Relaxed structures from a DFT study of an O vacancy near the interface of HfO2/SiO2 on Si(001)

They can include metastable forms and reference structures, such as a clean host or a free molecule. Learned potentials proposed many of the starting structures, and made any amorphous part.

A periodic cell (H4Hf33O129Si122, charge +2), relaxed in r2SCAN:
288
Lattice="10.8885 0 0 0 10.8885 0 1.0762 -0.3654 37.9438" pbc="T T T"
Si 4.147 3.784 0.184
O 8.354 8.138 0.164
Si 9.523 9.266 0.234
Si 1.653 1.799 0.286
Si 2.068 7.047 0.341
Si 4.16 9.392 0.38
Si 7.206 7.04 0.509
Si 7.689 1.851 0.595
Si 9.304 3.669 0.608
Si 2.876 0.096 1.524
Si 0.313 8.155 1.516
Si 5.745 2.737 1.608
Si 3.145 5.444 1.627
Si 8.594 0.028 1.716
Si 0.228 2.81 1.815
Si 8.346 5.437 1.775
Si 5.679 8.257 1.771
Si 4.328 1.368 2.937
Si 1.592 9.571 2.941
Si 1.675 4.19 3.032
Si 9.841 6.823 2.973
Si 7.11 9.614 3.046
Si 6.979 4.112 3.11
Si 4.402 6.803 3.089
Si 9.897 1.33 3.158
Si 2.967 8.205 4.338
Si 5.69 0.047 4.374
Si 8.423 2.725 4.396
Si 3.01 2.752 4.35
Si 0.29 5.509 4.397
Si 8.471 8.191 4.359
Si 0.338 -0.031 4.473
Si 5.707 5.475 4.504
Si 9.805 4.109 5.734
Si 1.625 6.872 5.748
Si 4.344 9.547 5.73
Si 1.682 1.39 5.765
Si 7.048 1.392 5.752
Si 4.319 4.097 5.781
Si 7.12 6.847 5.774
Si 9.803 9.525 5.773
Si 3.017 0.026 7.14
Si 8.419 0.017 7.094
Si 0.275 2.742 7.107
Si 5.704 2.75 7.124
Si 2.966 5.49 7.108
Si 8.458 5.462 7.136
Si 0.265 8.179 7.146
Si 5.719 8.197 7.116
Si 4.376 1.392 8.5
Si 9.773 1.379 8.455
Si 1.617 4.133 8.466
Si 7.062 4.103 8.48
Si 4.349 6.822 8.472
Si 9.799 6.825 8.512
Si 1.628 9.545 8.481
Si 7.081 9.56 8.479
Si 11.108 -0.008 9.819
Si 8.401 2.72 9.845
Si 3.007 2.796 9.82
Si 3.002 8.192 9.848
Si 5.746 0.035 9.858
Si 5.702 5.459 9.853
Si 11.149 5.457 9.869
Si 8.417 8.188 9.864
Si 1.613 1.393 11.059
Si 9.733 4.102 11.182
Si 1.632 6.832 11.204
Si 7.037 6.832 11.213
Si 4.404 9.547 11.186
Si 7.075 1.369 11.275
Si 4.366 4.115 11.259
Si 9.753 9.547 11.253
Si 3.012 0.098 12.406
Si 11.106 2.667 12.431
Si 3.008 5.523 12.6
Si 8.385 5.472 12.581
Si 5.724 8.193 12.635
Si 11.151 8.178 12.577
Si 8.371 -0.033 12.693
Si 5.721 2.737 12.656
Si 1.567 4.056 13.706
Si 1.711 9.611 13.736
Si 4.322 1.323 13.936
Si 9.825 1.332 13.915
Si 9.775 6.825 13.937
Si 7.053 4.129 14.024
Si 4.287 6.932 14.041
Si 7.039 9.494 14.157
Si 2.653 2.529 15.075
Si 10.98 5.189 15.089
Si 0.591 0.183 15.167
Si 8.764 2.968 15.2
Si 3.309 8.782 15.237
Si 5.877 5.771 15.321
Si 5.133 10.414 15.255
Si 8.275 7.854 15.474
O 1.602 1.39 15.597
O 9.885 4.083 15.672
O 7.092 6.77 15.754
H 0.882 5.811 16.172
O 3.057 3.35 16.41
O 8.201 2.186 16.513
O 11.222 10.238 16.552
H 5.418 -0.041 16.652
O 5.125 5.423 16.719
O 2.507 8.649 16.688
O 8.93 8.111 16.958
Si 1.299 9.358 17.544
O 6.473 3.549 17.856
Si 7.858 2.72 18.01
Si 2.588 3.394 17.964
O 10.038 5.919 17.976
O 1.065 3.987 18.083
Si 5.317 4.648 18.121
Si 9.798 7.507 18.206
O 11.238 8.246 18.231
O 9.217 3.484 18.499
O 2.678 1.905 18.559
O 3.828 4.221 18.633
Si 10.497 4.504 18.652
O 1.976 10.269 18.69
O 7.438 1.512 18.969
O 5.954 5.56 19.295
Si 2.066 0.772 19.521
O 9.007 7.734 19.631
O 11.448 1.287 19.875
O 6.655 10.077 19.976
O 10.706 4.76 20.222
Si 7.523 0.549 20.254
O 9.121 0.262 20.431
Si 6.361 5.181 20.819
O 2.926 0.594 20.871
Si 10.385 1.037 21.043
O 7.805 4.531 21.103
Si 9.176 7.989 21.23
Hf 5.975 8.805 21.301
O 5.255 4.15 21.445
O 6.344 6.656 21.518
O 7.067 1.211 21.647
O 10.335 8.964 21.596
O 3.23 5.755 21.675
Hf 9.697 4.47 21.829
O 10.015 2.419 21.893
O 4.13 8.232 21.917
O 7.826 8.564 22.045
O 9.301 6.583 22.09
O 1.528 7.701 22.149
O 2.813 3.146 22.174
Si 3.861 4.36 22.203
O 11.051 0.291 22.323
Si 2.988 7.181 22.38
O 5.381 10.273 22.571
Hf 3.114 1.04 22.787
Hf 0.672 9.236 23.119
O 11.261 4.818 23.156
Hf 7.545 6.629 23.331
O 2.563 9.961 23.292
Hf 6.551 0.855 23.529
O 4.872 1.958 23.578
O 1.564 1.82 23.753
O 6.435 5.004 23.848
Hf 10.406 1.551 23.936
O 3.812 4.588 23.866
O 8.378 1.992 24.011
O 8.826 4.863 23.954
O 3.309 7.193 24.059
O 5.849 7.604 24.059
Hf 4.418 9.186 24.116
Hf 1.812 3.832 24.183
Hf 10.39 6.035 24.733
O 11.427 7.828 24.658
O 10.59 10.609 24.717
O 8.682 7.447 24.796
O 6.188 10.15 24.89
Hf 7.475 3.608 25.025
Hf 5 5.922 25.002
O 3.689 0.346 25.062
O 10.957 3.068 25.264
O 1.333 5.479 25.482
O 6.545 1.675 25.552
Hf 4.504 2.211 25.712
O 2.677 3.018 25.919
O 5.552 4.014 25.964
Hf 2.123 7.314 26.004
O 3.679 8.773 26.021
O 6.64 6.288 26.36
O 3.719 6.011 26.535
O 8.565 9.757 26.525
O 9.728 5.985 26.609
Hf 6.795 -0.239 26.746
O 1.407 0.774 26.849
Hf 8.252 7.581 26.785
Hf 10.487 10.418 26.756
O 7.941 3.763 26.934
O 1.242 9.116 26.856
Hf 2.987 10.482 26.881
O 9.872 1.442 27.047
Hf 0.901 2.718 27.156
O 4.628 0.924 27.371
O 6.43 8.848 27.581
Hf 6.448 4.928 27.912
O 9.936 7.93 28.017
O 1.894 6.892 28.075
O 7.204 1.122 28.212
O 10.341 3.904 28.209
Hf 8.817 2.494 28.361
O 2.191 3.787 28.35
O 4.846 3.693 28.511
Hf 3.331 5.467 28.514
O 7.979 6.161 28.574
Hf 9.91 5.853 28.737
O 2.749 9.707 28.838
O 5.159 6.415 28.889
Hf 11.697 8.501 28.947
O 10.587 10.316 28.854
Hf 5.523 1.859 29.212
O 0.893 1.875 29.345
O 7.226 3.445 29.428
Hf 5.679 8.374 29.399
O 5.305 10.505 29.702
O 3.66 1.521 29.951
O 11.016 6.951 30.122
Hf 2.297 2.982 30.238
O 9.235 1.874 30.274
O 2.812 5.091 30.418
O 7.307 8.279 30.373
Hf 10.869 0.493 30.514
Hf 3.473 10.361 30.532
O 9.472 4.662 30.731
O 4.319 8.503 30.941
O 0.976 9.368 30.854
O 5.813 2.415 31.306
Hf 7.865 3.223 31.369
O 1.892 0.888 31.627
O 0.963 3.662 31.734
Si 7.658 8.399 31.939
Si 10.494 4.529 31.963
O 6.978 4.887 32.115
Hf 11.117 7.881 32.091
O 9.893 -0.011 32.198
O 3.516 3.415 32.155
O 9.12 7.833 32.184
O 2.313 7.204 32.274
O 7.425 9.926 32.426
Hf 2.451 5.176 32.492
O 7.847 1.665 32.648
Si 4.799 2.557 32.578
O 11.15 5.829 32.639
O 6.448 7.577 32.743
O 3.103 9.87 32.783
Si 8.46 0.206 32.864
Si 2.641 0.516 33.042
O 4.634 5.955 32.972
Hf 3.947 7.979 32.974
O 4.151 1.155 33.068
O 9.53 3.687 33.053
Si 6.278 5.947 33.077
O 5.556 3.198 33.91
O 11.149 8.703 33.92
O 1.76 0.922 34.306
O 8.581 0.061 34.522
O 2.333 5.132 34.459
O 7.04 5.839 34.538
Si 9.505 3.482 34.679
O 3.286 7.596 34.824
O 8.04 2.715 35.144
O 10.703 2.502 35.151
O 9.167 7.499 35.228
Si 6.235 2.831 35.302
Si 10.7 8.113 35.337
O 9.379 4.902 35.374
Si 2.342 6.411 35.444
Si 8.316 6.155 35.505
Si 7.902 1 35.59
O 6.284 1.219 35.596
Si 11.688 1.212 35.574
O 11.705 6.91 35.734
O 5.846 3.703 36.579
O 10.82 9.225 36.566
O 1.795 1.257 36.853
O 2.829 5.89 36.906
O 8.548 0.843 37.011
O 7.718 6.14 37.008
H 5.923 9.566 37.116
H 10.835 3.717 37.208
O 3.971 2.414 37.779
O 4.176 7.872 37.843

A periodic cell (H4Hf33O129Si122, charge +1, net moment 1 μB), relaxed in r2SCAN:
288
Lattice="10.8885 0 0 0 10.8885 0 1.0762 -0.3654 37.9438" pbc="T T T"
O 2.975 2.619 0.019
Si 4.163 3.721 0.195
O 8.472 8.114 0.191
Si 2.138 7.016 0.322
Si 9.619 9.267 0.261
Si 4.273 9.328 0.419
Si 1.812 1.573 0.486
Si 9.415 3.542 0.504
Si 7.308 7.011 0.471
Si 7.788 1.737 0.572
Si 0.409 8.127 1.536
Si 5.845 2.682 1.566
Si 3.179 5.383 1.631
Si 8.469 5.345 1.676
Si 3.048 10.86 1.7
Si 0.288 2.708 1.817
Si 5.786 8.177 1.796
Si 8.67 10.86 1.79
Si 9.922 6.749 2.939
Si 4.483 1.328 2.989
Si 1.731 4.109 3.028
Si 1.687 9.475 3.022
Si 7.093 4.051 3.059
Si 4.472 6.727 3.085
Si 7.192 9.54 3.085
Si 9.977 1.273 3.208
Si 5.799 -0.01 4.428
Si 3.095 2.694 4.361
Si 8.498 2.677 4.414
Si 0.357 5.44 4.398
Si 3.06 8.112 4.388
Si 8.562 8.105 4.368
Si 5.803 5.396 4.478
Si 0.423 10.795 4.513
Si 1.768 1.335 5.786
Si 7.144 1.339 5.788
Si 4.407 4.039 5.78
Si 9.876 4.056 5.751
Si 1.697 6.786 5.769
Si 7.192 6.775 5.775
Si 4.425 9.488 5.757
Si 9.881 9.453 5.789
Si 8.507 -0.048 7.12
Si 0.351 2.685 7.123
Si 5.775 2.691 7.143
Si 3.048 5.419 7.126
Si 5.799 8.132 7.131
Si 3.093 -0.033 7.165
Si 8.525 5.402 7.155
Si 0.341 8.109 7.163
Si 4.445 1.338 8.521
Si 9.851 1.322 8.476
Si 7.127 4.046 8.498
Si 1.691 4.071 8.485
Si 4.419 6.766 8.487
Si 9.864 6.767 8.529
Si 1.696 9.486 8.497
Si 7.153 9.502 8.494
Si 0.291 -0.067 9.841
Si 3.072 2.736 9.844
Si 5.814 -0.022 9.871
Si 8.466 2.662 9.859
Si 0.327 5.398 9.882
Si 5.766 5.402 9.871
Si 3.069 8.136 9.863
Si 8.484 8.132 9.884
Si 1.674 1.339 11.085
Si 9.791 4.05 11.195
Si 1.691 6.779 11.217
Si 7.095 6.781 11.23
Si 4.462 9.501 11.198
Si 7.135 1.317 11.291
Si 4.426 4.063 11.279
Si 9.814 9.495 11.273
Si 3.074 0.047 12.429
Si 11.158 2.615 12.445
Si 8.441 5.421 12.594
Si 3.062 5.473 12.615
Si 5.775 8.146 12.642
Si 11.21 8.124 12.592
Si 8.427 -0.084 12.707
Si 5.778 2.684 12.674
Si 1.612 4.011 13.717
Si 1.76 9.564 13.752
Si 9.868 1.291 13.933
Si 4.374 1.282 13.964
Si 7.099 4.088 14.04
Si 9.823 6.778 13.954
Si 4.331 6.897 14.049
Si 7.082 9.448 14.164
Si 2.692 2.487 15.089
Si 11.025 5.143 15.105
Si 0.633 0.138 15.171
Si 8.804 2.927 15.217
Si 5.913 5.736 15.325
Si 3.351 8.744 15.261
Si 5.183 10.367 15.274
Si 8.312 7.814 15.476
O 1.651 1.337 15.604
O 9.932 4.035 15.688
O 7.136 6.722 15.767
H 0.929 5.765 16.187
O 3.058 3.325 16.424
O 8.226 2.155 16.529
O 11.253 10.195 16.554
H 5.48 -0.097 16.671
O 5.124 5.408 16.708
O 2.548 8.624 16.714
O 8.962 8.102 16.952
Si 1.327 9.328 17.561
O 6.487 3.554 17.825
Si 7.859 2.711 18.015
Si 2.587 3.375 17.979
O 10.041 5.903 17.971
O 1.068 3.976 18.106
Si 5.32 4.637 18.115
Si 9.813 7.492 18.211
O 11.263 8.213 18.239
O 9.217 3.472 18.509
O 2.668 1.888 18.573
O 3.835 4.202 18.632
Si 10.495 4.495 18.668
O 1.981 10.254 18.707
O 7.402 1.518 18.974
O 5.947 5.555 19.284
Si 2.047 0.761 19.54
O 9.007 7.738 19.619
O 11.42 1.271 19.866
O 6.612 10.087 19.979
O 10.685 4.771 20.234
Si 7.487 0.554 20.261
O 9.087 0.273 20.423
Si 6.324 5.197 20.823
O 2.895 0.597 20.893
Si 10.352 1.048 21.038
O 7.765 4.541 21.107
Si 9.145 8.006 21.222
Hf 5.924 8.829 21.321
O 5.205 4.176 21.439
O 6.303 6.679 21.502
O 7.033 1.22 21.649
O 10.297 8.987 21.59
O 3.18 5.779 21.671
Hf 9.656 4.486 21.839
O 9.977 2.435 21.874
O 4.071 8.255 21.879
O 7.792 8.581 22.028
O 9.261 6.6 22.077
O 2.768 3.165 22.169
Si 3.81 4.383 22.201
O 1.475 7.718 22.154
O 11.015 0.312 22.322
Si 2.94 7.208 22.374
O 5.323 10.306 22.576
Hf 3.07 1.065 22.812
Hf 11.511 9.259 23.127
O 11.216 4.843 23.155
Hf 7.504 6.661 23.323
O 2.513 9.978 23.3
Hf 6.501 0.888 23.536
O 4.828 1.996 23.576
O 1.511 1.848 23.755
O 6.388 5.041 23.828
Hf 10.354 1.575 23.936
O 3.758 4.618 23.86
O 8.78 4.895 23.944
O 8.327 2.03 23.999
O 5.803 7.649 24.027
O 3.271 7.229 24.052
Hf 4.365 9.225 24.131
Hf 1.762 3.86 24.193
Hf 10.343 6.066 24.737
O 11.383 7.855 24.663
O 10.52 10.632 24.704
O 8.641 7.487 24.776
O 6.136 10.189 24.889
Hf 7.424 3.645 25.021
Hf 4.951 5.959 24.988
O 3.636 0.386 25.052
O 10.896 3.099 25.255
O 6.498 1.711 25.548
O 1.285 5.51 25.487
Hf 4.451 2.246 25.72
O 2.623 3.047 25.92
O 5.502 4.05 25.933
Hf 2.079 7.344 26.019
O 3.623 8.815 26.028
O 6.59 6.322 26.326
O 3.68 6.043 26.53
O 8.497 9.793 26.526
O 9.657 6.012 26.593
Hf 6.729 -0.195 26.753
O 1.336 0.81 26.811
Hf 8.198 7.62 26.771
Hf 10.421 10.457 26.758
O 7.882 3.802 26.928
O 1.186 9.149 26.853
Hf 2.91 10.517 26.899
O 9.794 1.481 27.044
Hf 0.824 2.75 27.16
O 4.579 0.951 27.359
O 6.344 8.878 27.544
Hf 6.387 4.965 27.89
O 9.881 7.956 27.996
O 1.875 6.946 28.086
O 7.138 1.175 28.205
O 10.271 3.945 28.188
O 2.105 3.84 28.338
Hf 8.753 2.538 28.383
O 4.777 3.724 28.448
Hf 3.285 5.493 28.529
O 7.897 6.231 28.546
Hf 9.828 5.884 28.741
O 10.507 10.345 28.824
O 5.128 6.436 28.882
O 2.646 9.825 28.86
Hf 11.624 8.536 28.95
Hf 5.455 1.92 29.201
O 11.673 1.899 29.305
O 7.134 3.482 29.423
Hf 5.678 8.395 29.381
O 5.293 10.555 29.683
O 3.569 1.57 29.898
O 10.948 6.963 30.105
Hf 2.183 2.998 30.214
O 9.141 1.934 30.292
O 7.362 8.452 30.279
O 2.812 5.069 30.423
Hf 10.761 0.501 30.516
Hf 3.499 10.42 30.537
O 9.358 4.748 30.651
O 4.242 8.513 30.829
O 11.686 9.375 30.842
O 5.705 2.498 31.316
Hf 7.747 3.244 31.404
O 11.712 3.727 31.649
O 1.662 0.903 31.679
Si 10.36 4.597 31.899
Si 7.58 8.479 31.879
O 9.722 -0.053 32.109
O 6.931 4.956 32.129
Hf 11.015 7.907 32.099
O 3.304 3.312 32.157
O 2.226 7.149 32.193
O 9.01 7.863 32.218
Si 4.603 2.443 32.532
Hf 2.314 5.137 32.489
O 6.271 7.624 32.467
O 7.284 9.958 32.459
O 4.053 0.905 32.591
O 11.036 5.858 32.627
O 2.898 9.742 32.647
O 7.757 1.682 32.69
Si 8.358 0.208 32.905
O 9.387 3.746 32.942
Hf 3.865 7.927 32.871
Si 2.516 0.394 32.979
O 4.58 5.931 32.976
Si 6.221 6.055 33.035
O 11.174 8.747 33.917
O 5.003 2.806 34.058
O 2.248 5.143 34.446
O 8.611 -0.023 34.509
O 2.043 0.697 34.481
O 7.267 3.788 34.528
Si 8.872 3.756 34.51
O 6.975 6.344 34.472
O 3.247 7.584 34.745
Si 6.1 2.938 35.229
O 9.313 5.151 35.159
O 9.296 2.416 35.287
O 9.166 7.731 35.306
Si 2.312 6.429 35.417
Si 8.275 6.395 35.44
Si 10.732 8.204 35.357
Si 8.342 1.109 35.599
O 6.76 1.521 35.647
O 11.692 6.96 35.746
Si 2.558 -0.217 35.803
O 5.613 3.706 36.575
O 10.937 9.282 36.613
O 2.841 5.922 36.874
O 7.74 6.234 36.971
O 8.708 0.598 37.07
O 2.112 0.745 37.059
H 10.96 3.504 37.079
H 6.01 9.566 37.175
O 4.288 7.815 37.87

A periodic cell (H4Hf33O129Si122), relaxed in r2SCAN:
288
Lattice="10.8885 0 0 0 10.8885 0 1.0762 -0.3654 37.9438" pbc="T T T"
O 2.976 2.619 0.001
Si 4.163 3.72 0.209
O 8.472 8.112 0.165
Si 2.135 7.018 0.339
Si 9.617 9.266 0.275
Si 4.268 9.325 0.432
Si 1.816 1.576 0.495
Si 9.411 3.54 0.517
Si 7.309 7.014 0.481
Si 7.784 1.738 0.586
Si 0.405 8.129 1.537
Si 5.841 2.682 1.567
Si 3.178 5.383 1.632
Si 8.465 5.348 1.677
Si 3.045 10.862 1.703
Si 0.29 2.707 1.818
Si 5.787 8.176 1.799
Si 8.668 10.86 1.791
Si 9.918 6.75 2.948
Si 4.48 1.329 2.998
Si 1.728 4.111 3.037
Si 1.685 9.476 3.029
Si 7.091 4.051 3.064
Si 4.473 6.725 3.092
Si 7.189 9.542 3.094
Si 9.978 1.271 3.213
Si 5.796 -0.009 4.428
Si 3.093 2.696 4.359
Si 8.498 2.675 4.41
Si 0.356 5.442 4.398
Si 3.058 8.111 4.384
Si 8.559 8.108 4.367
Si 5.803 5.396 4.479
Si 0.423 10.796 4.514
Si 1.769 1.337 5.79
Si 7.143 1.342 5.791
Si 4.406 4.04 5.785
Si 9.874 4.056 5.754
Si 1.696 6.789 5.773
Si 7.192 6.777 5.78
Si 4.423 9.487 5.761
Si 9.879 9.455 5.794
Si 8.505 -0.044 7.115
Si 0.35 2.687 7.119
Si 5.774 2.692 7.138
Si 3.047 5.421 7.122
Si 5.798 8.133 7.127
Si 3.092 -0.032 7.162
Si 8.525 5.403 7.151
Si 0.34 8.112 7.16
Si 4.445 1.339 8.522
Si 9.852 1.323 8.477
Si 7.126 4.047 8.498
Si 1.69 4.073 8.485
Si 4.417 6.767 8.489
Si 9.865 6.768 8.531
Si 1.695 9.488 8.499
Si 7.153 9.504 8.495
Si 0.291 -0.064 9.835
Si 3.072 2.738 9.836
Si 5.814 -0.02 9.865
Si 8.466 2.664 9.85
Si 0.327 5.399 9.877
Si 5.765 5.404 9.864
Si 3.068 8.138 9.857
Si 8.485 8.136 9.876
Si 1.674 1.343 11.083
Si 9.792 4.049 11.194
Si 1.692 6.78 11.216
Si 7.096 6.782 11.226
Si 4.461 9.505 11.198
Si 7.137 1.319 11.287
Si 4.426 4.064 11.275
Si 9.816 9.497 11.271
Si 3.075 0.05 12.417
Si 11.157 2.617 12.435
Si 8.442 5.425 12.579
Si 3.063 5.473 12.608
Si 5.774 8.147 12.631
Si 11.211 8.127 12.585
Si 8.429 -0.081 12.7
Si 5.779 2.685 12.664
Si 1.614 4.008 13.715
Si 1.76 9.571 13.751
Si 9.868 1.296 13.933
Si 9.823 6.781 13.949
Si 4.374 1.284 13.957
Si 7.101 4.092 14.032
Si 4.335 6.896 14.047
Si 7.083 9.448 14.157
Si 2.695 2.483 15.078
Si 11.023 5.144 15.091
Si 0.634 0.144 15.16
Si 8.804 2.936 15.2
Si 3.354 8.744 15.246
Si 5.919 5.737 15.31
Si 5.181 10.364 15.261
Si 8.309 7.815 15.462
O 1.654 1.338 15.614
O 9.931 4.04 15.696
O 7.137 6.723 15.777
H 0.924 5.764 16.177
O 3.067 3.318 16.422
O 8.222 2.168 16.522
O 11.251 10.204 16.553
H 5.472 -0.101 16.662
O 5.138 5.396 16.703
O 2.551 8.627 16.711
O 8.96 8.104 16.949
Si 1.328 9.333 17.545
O 6.483 3.541 17.864
Si 7.865 2.708 18.007
Si 2.591 3.376 17.968
O 10.043 5.907 17.981
O 1.07 3.974 18.107
Si 5.319 4.636 18.109
Si 9.815 7.499 18.199
O 11.265 8.221 18.238
O 9.218 3.472 18.517
O 2.671 1.894 18.583
O 3.833 4.208 18.632
Si 10.497 4.495 18.658
O 1.98 10.253 18.706
O 7.431 1.502 18.965
O 5.939 5.56 19.286
Si 2.045 0.759 19.531
O 9.014 7.743 19.619
O 11.418 1.268 19.866
O 6.615 10.085 19.983
O 10.688 4.763 20.231
Si 7.492 0.552 20.258
O 9.087 0.262 20.451
Si 6.32 5.194 20.817
O 2.889 0.596 20.893
Si 10.357 1.044 21.042
O 7.762 4.543 21.113
Si 9.147 8.003 21.219
Hf 5.926 8.823 21.314
O 5.204 4.172 21.442
O 6.297 6.673 21.506
O 7.026 1.225 21.643
O 10.292 8.985 21.609
O 3.18 5.778 21.675
Hf 9.659 4.484 21.829
O 9.981 2.431 21.881
O 4.072 8.254 21.888
O 7.79 8.572 22.026
O 9.263 6.596 22.077
O 2.764 3.165 22.173
Si 3.809 4.382 22.202
O 1.476 7.717 22.16
O 11.03 0.313 22.325
Si 2.941 7.207 22.378
O 5.331 10.298 22.574
Hf 3.064 1.062 22.806
Hf 11.513 9.258 23.134
O 11.214 4.839 23.157
Hf 7.505 6.653 23.319
O 2.517 9.975 23.303
Hf 6.5 0.887 23.529
O 4.824 1.99 23.573
O 1.513 1.848 23.762
O 6.387 5.035 23.832
Hf 10.356 1.575 23.937
O 3.759 4.614 23.862
O 8.778 4.893 23.948
O 8.328 2.025 23.999
O 5.804 7.643 24.033
O 3.271 7.225 24.056
Hf 4.369 9.222 24.131
Hf 1.762 3.858 24.195
Hf 10.341 6.064 24.736
O 11.382 7.854 24.668
O 10.519 10.631 24.706
O 8.638 7.484 24.776
O 6.138 10.188 24.887
Hf 7.425 3.641 25.023
Hf 4.952 5.955 24.991
O 3.638 0.383 25.056
O 10.896 3.098 25.259
O 6.497 1.709 25.545
O 1.285 5.509 25.487
Hf 4.45 2.241 25.718
O 2.624 3.046 25.923
O 5.502 4.047 25.937
Hf 2.081 7.342 26.022
O 3.624 8.813 26.028
O 6.59 6.319 26.329
O 3.68 6.04 26.532
O 8.497 9.791 26.527
O 9.658 6.012 26.593
Hf 6.729 -0.194 26.752
O 1.337 0.807 26.811
Hf 8.199 7.617 26.771
Hf 10.422 10.455 26.762
O 7.883 3.801 26.929
O 1.188 9.148 26.855
Hf 2.911 10.514 26.902
O 9.794 1.478 27.047
Hf 0.826 2.748 27.165
O 4.581 0.95 27.36
O 6.34 8.881 27.545
Hf 6.389 4.963 27.894
O 9.882 7.957 27.995
O 1.88 6.947 28.088
O 7.139 1.175 28.204
O 10.272 3.945 28.187
O 2.106 3.841 28.339
Hf 8.755 2.537 28.387
O 4.778 3.727 28.454
Hf 3.288 5.492 28.534
O 7.899 6.231 28.547
Hf 9.83 5.883 28.745
O 10.509 10.344 28.826
O 5.131 6.437 28.883
O 2.648 9.827 28.863
Hf 11.626 8.535 28.955
Hf 5.456 1.919 29.206
O 11.675 1.899 29.303
O 7.136 3.481 29.424
Hf 5.676 8.398 29.385
O 5.295 10.561 29.689
O 3.568 1.572 29.894
O 10.952 6.96 30.102
Hf 2.183 2.999 30.218
O 9.146 1.935 30.291
O 7.362 8.456 30.278
O 2.811 5.069 30.424
Hf 10.763 0.501 30.52
Hf 3.499 10.423 30.544
O 9.362 4.749 30.648
O 4.241 8.516 30.828
O 11.685 9.373 30.843
O 5.702 2.501 31.317
Hf 7.746 3.246 31.409
O 1.665 0.902 31.675
O 11.711 3.725 31.652
Si 10.359 4.597 31.901
Si 7.582 8.478 31.879
O 9.722 -0.052 32.107
O 6.929 4.961 32.12
Hf 11.018 7.909 32.111
O 3.303 3.312 32.156
O 2.228 7.15 32.194
O 9.012 7.86 32.209
Si 4.602 2.444 32.537
Hf 2.316 5.138 32.498
O 6.271 7.624 32.464
O 7.287 9.955 32.46
O 4.052 0.905 32.586
O 11.038 5.858 32.625
O 2.898 9.744 32.643
O 7.755 1.677 32.678
Si 8.36 0.207 32.909
O 9.382 3.749 32.938
Hf 3.864 7.927 32.882
Si 2.514 0.395 32.984
O 4.58 5.932 32.972
Si 6.222 6.055 33.037
O 11.169 8.751 33.918
O 5.001 2.808 34.06
O 2.252 5.143 34.448
O 8.616 -0.019 34.509
O 2.036 0.703 34.478
O 7.261 3.785 34.516
Si 8.866 3.759 34.512
O 6.975 6.344 34.469
O 3.246 7.578 34.742
Si 6.098 2.939 35.237
O 9.308 5.154 35.153
O 9.294 2.416 35.276
O 9.164 7.733 35.29
Si 2.31 6.427 35.43
Si 8.273 6.399 35.448
Si 10.728 8.209 35.366
Si 8.344 1.11 35.607
O 6.76 1.518 35.633
O 11.687 6.956 35.728
Si 2.545 -0.218 35.81
O 5.619 3.707 36.579
O 10.941 9.282 36.614
O 2.837 5.926 36.881
O 7.738 6.237 36.972
O 8.71 0.603 37.073
O 2.118 0.748 37.058
H 10.948 3.492 37.086
H 6.003 9.563 37.186
O 4.283 7.816 37.866
